Relaxed structures: Pnma GaO2H(100) on R-3m RbNdSe2(10-14)

6 cells of GaO2H(100) on 2 of RbNdSe2(10-14), with [010] along [1-210]; the film is strained by +4.7% and −2.4% in the plane and +0.0% along its normal. The learned potential PET-MAD placed the film on the substrate, for up to three pairs of terminations. DFT then relaxed up to 6 Å on each side of the interface, with the rest of the substrate held and the rest of the film rigid, and the same atoms of each slab alone.

The interface (48 Ga, 48 H, 12 Nd, 96 O, 12 Rb and 24 Se atoms), relaxed in r2SCAN+rVV10:
240
Lattice="8.6877 0 0 0 9.3783 0 0 0 50.4" pbc="T T F"
Se 0.003 1.818 6.544
Se 4.347 1.818 6.544
Rb 2.178 8.514 6.585
Rb 6.522 8.514 6.585
Nd 2.172 3.738 6.922
Nd 6.516 3.738 6.922
Se 0 5.84 6.928
Se 4.344 5.84 6.928
Se 2.172 3.883 9.836
Se 6.515 3.883 9.836
Rb 0.002 1.235 9.944
Rb 4.346 1.235 9.944
Nd 4.343 5.985 9.928
Nd 8.686 5.985 9.928
Se 2.169 8.018 10.124
Se 6.513 8.018 10.124
Se 0 6 12.986
Se 4.344 6 12.986
Rb 2.172 3.342 13.184
Rb 6.516 3.342 13.184
Nd 2.172 8.031 13.184
Nd 6.516 8.031 13.184
Se 0 0.685 13.382
Se 4.344 0.685 13.382
Se 2.172 8.011 16.165
Se 6.516 8.011 16.165
Nd 0 0.665 16.363
Nd 4.344 0.665 16.363
Rb 0 5.354 16.363
Rb 4.344 5.354 16.363
Se 2.172 2.697 16.56
Se 6.516 2.697 16.56
Se 4.34 0.637 19.321
Se 8.683 0.651 19.296
Nd 2.184 2.672 19.546
Nd 6.494 2.672 19.541
Rb 2.175 7.357 19.601
Rb 6.502 7.355 19.588
Se 8.685 4.713 19.67
Se 4.337 4.717 19.869
Se 2.142 2.591 22.5
Se 6.531 2.586 22.498
Rb 8.679 9.31 22.494
Nd 8.672 4.642 22.582
Rb 4.34 9.317 22.592
Nd 4.347 4.587 22.887
Se 6.568 6.633 23.127
Se 2.085 6.62 23.215
H 2.847 8.388 24.979
H 5.89 8.392 24.963
O 0.014 4.452 25.069
O 2.921 9.356 25.091
O 5.819 9.359 25.086
O 3.049 4.447 25.166
O 5.71 4.458 25.17
O 0.026 9.25 25.181
H 0.027 8.279 25.324
H 0.02 3.519 25.405
H 3.002 3.508 25.471
H 5.75 3.515 25.46
Ga 1.512 5.534 25.899
Ga 7.237 5.51 25.96
Ga 1.479 0.786 26.121
Ga 7.262 0.782 26.123
Ga 4.371 0.75 26.163
Ga 4.373 5.456 26.259
O 0.024 6.675 26.407
O 0.026 2.024 26.451
O 2.936 1.996 26.519
O 5.807 1.995 26.517
O 2.939 6.646 26.531
O 5.811 6.646 26.536
O 1.482 4.337 27.539
O 7.257 4.332 27.561
O 1.477 8.991 27.621
O 4.371 8.971 27.644
O 7.268 8.989 27.623
O 4.376 4.3 27.725
Ga 0.03 3.199 28.019
Ga 0.03 7.789 28.016
Ga 5.838 3.139 28.078
Ga 2.902 3.152 28.072
Ga 2.914 7.802 28.057
Ga 5.829 7.805 28.06
H 1.462 1.067 28.636
H 7.283 1.061 28.643
H 1.475 5.737 28.561
H 7.271 5.736 28.584
H 4.37 1.038 28.69
H 4.373 5.721 28.716
O 1.462 2.018 28.912
O 4.37 1.991 28.945
O 7.282 2.012 28.916
O 1.461 6.672 28.902
O 7.284 6.675 28.908
O 4.373 6.679 28.958
O 0.026 3.773 30.039
O 2.922 3.773 30.039
O 5.818 3.773 30.039
O 0.026 8.462 30.039
O 2.922 8.462 30.039
O 5.818 8.462 30.039
H 0.026 0.018 30.356
H 2.922 0.018 30.356
H 5.818 0.018 30.356
H 0.026 4.707 30.356
H 2.922 4.707 30.356
H 5.818 4.707 30.356
Ga 1.476 2.625 30.904
Ga 4.372 2.625 30.904
Ga 7.268 2.625 30.904
Ga 1.476 7.314 30.904
Ga 4.372 7.314 30.904
Ga 7.268 7.314 30.904
O 0.027 1.461 31.378
O 2.923 1.461 31.378
O 5.819 1.461 31.378
O 0.027 6.151 31.378
O 2.923 6.151 31.378
O 5.819 6.151 31.378
O 1.476 3.805 32.473
O 4.372 3.805 32.473
O 7.268 3.805 32.473
O 1.476 8.494 32.473
O 4.372 8.494 32.473
O 7.268 8.494 32.473
Ga 0.029 0.277 32.938
Ga 2.925 0.277 32.938
Ga 5.821 0.277 32.938
Ga 0.029 4.966 32.938
Ga 2.925 4.966 32.938
Ga 5.821 4.966 32.938
H 1.476 2.352 33.471
H 4.372 2.352 33.471
H 7.268 2.352 33.471
H 1.476 7.042 33.471
H 4.372 7.042 33.471
H 7.268 7.042 33.471
O 1.476 1.423 33.801
O 4.372 1.423 33.801
O 7.268 1.423 33.801
O 1.476 6.112 33.801
O 4.372 6.112 33.801
O 7.268 6.112 33.801
O 0.033 4.34 34.92
O 2.929 4.34 34.92
O 5.825 4.34 34.92
O 0.033 9.03 34.92
O 2.929 9.03 34.92
O 5.825 9.03 34.92
H 0.034 3.406 35.245
H 2.93 3.406 35.245
H 5.826 3.406 35.245
H 0.034 8.095 35.245
H 2.93 8.095 35.245
H 5.826 8.095 35.245
Ga 1.479 0.795 35.784
Ga 4.375 0.795 35.784
Ga 7.271 0.795 35.784
Ga 1.479 5.484 35.784
Ga 4.375 5.484 35.784
Ga 7.271 5.484 35.784
O 0.032 1.954 36.259
O 2.928 1.954 36.259
O 5.824 1.954 36.259
O 0.032 6.643 36.259
O 2.928 6.643 36.259
O 5.824 6.643 36.259
O 1.479 4.306 37.35
O 4.375 4.306 37.35
O 7.27 4.306 37.35
O 1.479 8.996 37.35
O 4.375 8.996 37.35
O 7.27 8.996 37.35
Ga 0.03 3.144 37.821
Ga 2.926 3.144 37.821
Ga 5.822 3.144 37.821
Ga 0.03 7.833 37.821
Ga 2.926 7.833 37.821
Ga 5.822 7.833 37.821
H 1.479 1.06 38.374
H 4.375 1.06 38.374
H 7.271 1.06 38.374
H 1.479 5.749 38.374
H 4.375 5.749 38.374
H 7.271 5.749 38.374
O 1.479 2.002 38.684
O 4.375 2.002 38.684
O 7.271 2.002 38.684
O 1.479 6.691 38.684
O 4.375 6.691 38.684
O 7.271 6.691 38.684
O 0.031 3.77 39.81
O 2.927 3.77 39.81
O 5.823 3.77 39.81
O 0.031 8.459 39.81
O 2.927 8.459 39.81
O 5.823 8.459 39.81
H 0.03 0.03 40.094
H 2.926 0.03 40.094
H 5.822 0.03 40.094
H 0.03 4.719 40.094
H 2.926 4.719 40.094
H 5.822 4.719 40.094
Ga 1.479 2.629 40.68
Ga 4.375 2.629 40.68
Ga 7.271 2.629 40.68
Ga 1.479 7.318 40.68
Ga 4.375 7.318 40.68
Ga 7.271 7.318 40.68
O 0.031 1.444 41.088
O 2.927 1.444 41.088
O 5.823 1.444 41.088
O 0.031 6.133 41.088
O 2.927 6.133 41.088
O 5.823 6.133 41.088
O 1.478 3.744 42.261
O 4.373 3.744 42.261
O 7.269 3.744 42.261
O 1.478 8.433 42.261
O 4.373 8.433 42.261
O 7.269 8.433 42.261
Ga 0.031 0.29 42.606
Ga 2.927 0.29 42.606
Ga 5.823 0.29 42.606
Ga 0.031 4.979 42.606
Ga 2.927 4.979 42.606
Ga 5.823 4.979 42.606
H 1.479 2.09 43.515
H 4.375 2.09 43.515
H 7.271 2.09 43.515
H 1.479 6.78 43.515
H 4.375 6.78 43.515
H 7.271 6.78 43.515
O 1.48 1.123 43.621
O 4.376 1.123 43.621
O 7.272 1.123 43.621
O 1.48 5.812 43.621
O 4.376 5.812 43.621
O 7.272 5.812 43.621

The strained slab of Pnma GaO2H(100) alone (48 Ga, 48 H and 96 O atoms), relaxed in r2SCAN+rVV10:
192
Lattice="8.6877 0 0 0 9.3783 0 0 0 32" pbc="T T F"
O 2.916 0.009 6.741
O 5.813 0.004 6.74
O 0.02 4.699 6.739
O 2.916 4.693 6.738
O 5.811 4.695 6.739
O 0.019 9.377 6.739
H 0.021 3.73 6.818
H 2.916 3.724 6.816
H 5.811 3.726 6.817
H 0.019 8.408 6.816
H 2.916 8.418 6.82
H 5.813 8.413 6.818
Ga 1.466 0.831 7.755
Ga 4.366 0.831 7.755
Ga 7.261 0.831 7.755
Ga 1.47 5.521 7.754
Ga 4.363 5.521 7.753
Ga 7.259 5.522 7.754
O 0.02 2.067 8.116
O 2.915 2.062 8.114
O 5.814 2.065 8.115
O 0.021 6.753 8.113
O 2.917 6.756 8.115
O 5.81 6.755 8.114
O 1.469 4.371 9.269
O 4.364 4.371 9.268
O 7.259 4.372 9.269
O 1.468 9.059 9.27
O 4.365 9.059 9.27
O 7.262 9.059 9.269
Ga 0.02 3.191 9.682
Ga 2.916 3.188 9.681
Ga 5.812 3.189 9.682
Ga 0.021 7.875 9.682
Ga 2.917 7.877 9.682
Ga 5.813 7.877 9.682
H 1.467 1.102 10.284
H 4.364 1.101 10.284
H 7.26 1.102 10.284
H 1.47 5.789 10.283
H 4.365 5.79 10.283
H 7.261 5.789 10.284
O 1.467 2.053 10.56
O 4.364 2.052 10.56
O 7.26 2.053 10.56
O 1.47 6.739 10.56
O 4.365 6.741 10.56
O 7.261 6.74 10.56
O 0.02 3.825 11.677
O 2.916 3.825 11.677
O 5.812 3.825 11.677
O 0.02 8.514 11.677
O 2.916 8.514 11.677
O 5.812 8.514 11.677
H 0.02 0.069 11.994
H 2.916 0.069 11.994
H 5.812 0.069 11.994
H 0.02 4.758 11.994
H 2.916 4.758 11.994
H 5.812 4.758 11.994
Ga 1.47 2.676 12.542
Ga 4.366 2.676 12.542
Ga 7.261 2.676 12.542
Ga 1.47 7.366 12.542
Ga 4.366 7.366 12.542
Ga 7.261 7.366 12.542
O 0.021 1.513 13.016
O 2.917 1.513 13.016
O 5.813 1.513 13.016
O 0.021 6.202 13.016
O 2.917 6.202 13.016
O 5.813 6.202 13.016
O 1.47 3.856 14.111
O 4.366 3.856 14.111
O 7.262 3.856 14.111
O 1.47 8.546 14.111
O 4.366 8.546 14.111
O 7.262 8.546 14.111
Ga 0.023 0.329 14.576
Ga 2.919 0.329 14.576
Ga 5.815 0.329 14.576
Ga 0.023 5.018 14.576
Ga 2.919 5.018 14.576
Ga 5.815 5.018 14.576
H 1.47 2.404 15.109
H 4.366 2.404 15.109
H 7.262 2.404 15.109
H 1.47 7.093 15.109
H 4.366 7.093 15.109
H 7.262 7.093 15.109
O 1.47 1.475 15.439
O 4.366 1.475 15.439
O 7.261 1.475 15.439
O 1.47 6.164 15.439
O 4.366 6.164 15.439
O 7.261 6.164 15.439
O 0.027 4.392 16.558
O 2.923 4.392 16.558
O 5.819 4.392 16.558
O 0.027 9.081 16.558
O 2.923 9.081 16.558
O 5.819 9.081 16.558
H 0.028 3.458 16.883
H 2.924 3.458 16.883
H 5.819 3.458 16.883
H 0.028 8.147 16.883
H 2.924 8.147 16.883
H 5.819 8.147 16.883
Ga 1.473 0.847 17.422
Ga 4.369 0.847 17.422
Ga 7.265 0.847 17.422
Ga 1.473 5.536 17.422
Ga 4.369 5.536 17.422
Ga 7.265 5.536 17.422
O 0.026 2.006 17.897
O 2.922 2.006 17.897
O 5.817 2.006 17.897
O 0.026 6.695 17.897
O 2.922 6.695 17.897
O 5.817 6.695 17.897
O 1.472 4.358 18.988
O 4.368 4.358 18.988
O 7.264 4.358 18.988
O 1.472 9.047 18.988
O 4.368 9.047 18.988
O 7.264 9.047 18.988
Ga 0.024 3.196 19.458
Ga 2.92 3.196 19.458
Ga 5.816 3.196 19.458
Ga 0.024 7.885 19.458
Ga 2.92 7.885 19.458
Ga 5.816 7.885 19.458
H 1.473 1.111 20.012
H 4.369 1.111 20.012
H 7.265 1.111 20.012
H 1.473 5.8 20.012
H 4.369 5.8 20.012
H 7.265 5.8 20.012
O 1.473 2.053 20.322
O 4.369 2.053 20.322
O 7.265 2.053 20.322
O 1.473 6.743 20.322
O 4.369 6.743 20.322
O 7.265 6.743 20.322
O 0.025 3.822 21.448
O 2.921 3.822 21.448
O 5.817 3.822 21.448
O 0.025 8.511 21.448
O 2.921 8.511 21.448
O 5.817 8.511 21.448
H 0.024 0.082 21.732
H 2.92 0.082 21.732
H 5.816 0.082 21.732
H 0.024 4.771 21.732
H 2.92 4.771 21.732
H 5.816 4.771 21.732
Ga 1.473 2.681 22.318
Ga 4.369 2.681 22.318
Ga 7.265 2.681 22.318
Ga 1.473 7.37 22.318
Ga 4.369 7.37 22.318
Ga 7.265 7.37 22.318
O 0.025 1.496 22.726
O 2.921 1.496 22.726
O 5.817 1.496 22.726
O 0.025 6.185 22.726
O 2.921 6.185 22.726
O 5.817 6.185 22.726
O 1.472 3.796 23.899
O 4.367 3.796 23.899
O 7.263 3.796 23.899
O 1.472 8.485 23.899
O 4.367 8.485 23.899
O 7.263 8.485 23.899
Ga 0.025 0.342 24.244
Ga 2.921 0.342 24.244
Ga 5.817 0.342 24.244
Ga 0.025 5.031 24.244
Ga 2.921 5.031 24.244
Ga 5.817 5.031 24.244
H 1.473 2.142 25.152
H 4.369 2.142 25.152
H 7.264 2.142 25.152
H 1.473 6.831 25.152
H 4.369 6.831 25.152
H 7.264 6.831 25.152
O 1.474 1.175 25.259
O 4.37 1.175 25.259
O 7.266 1.175 25.259
O 1.474 5.864 25.259
O 4.37 5.864 25.259
O 7.266 5.864 25.259
